Relaxed surfaces of InMg7Au2 (P4/mmm)

Miller indices refer to the conventional cell with roughly a = 3.2 Å, c = 19.9 Å. A slab's termination, or an adsorbate's site, needn't be the most stable one. Unless it was free, the lattice is the bulk crystal's, which may come from another functional.

A (001) slab (2 Au, 1 In and 7 Mg atoms), relaxed in r2SCAN+rVV10 with the first 4 atoms held:
10
Lattice="3.2871 0 0 0 3.2871 0 0 0 31.2013" pbc="T T F"
Au 1.644 1.644 13.019
Mg 0 0 14.552
Mg 1.644 1.644 16.648
Mg 0 0 18.744
In 0 0 7.191
Mg 1.644 1.644 9.314
Mg 0 0 11.459
Au 1.644 1.644 20.292
Mg 0 0 21.849
Mg 1.644 1.644 23.942
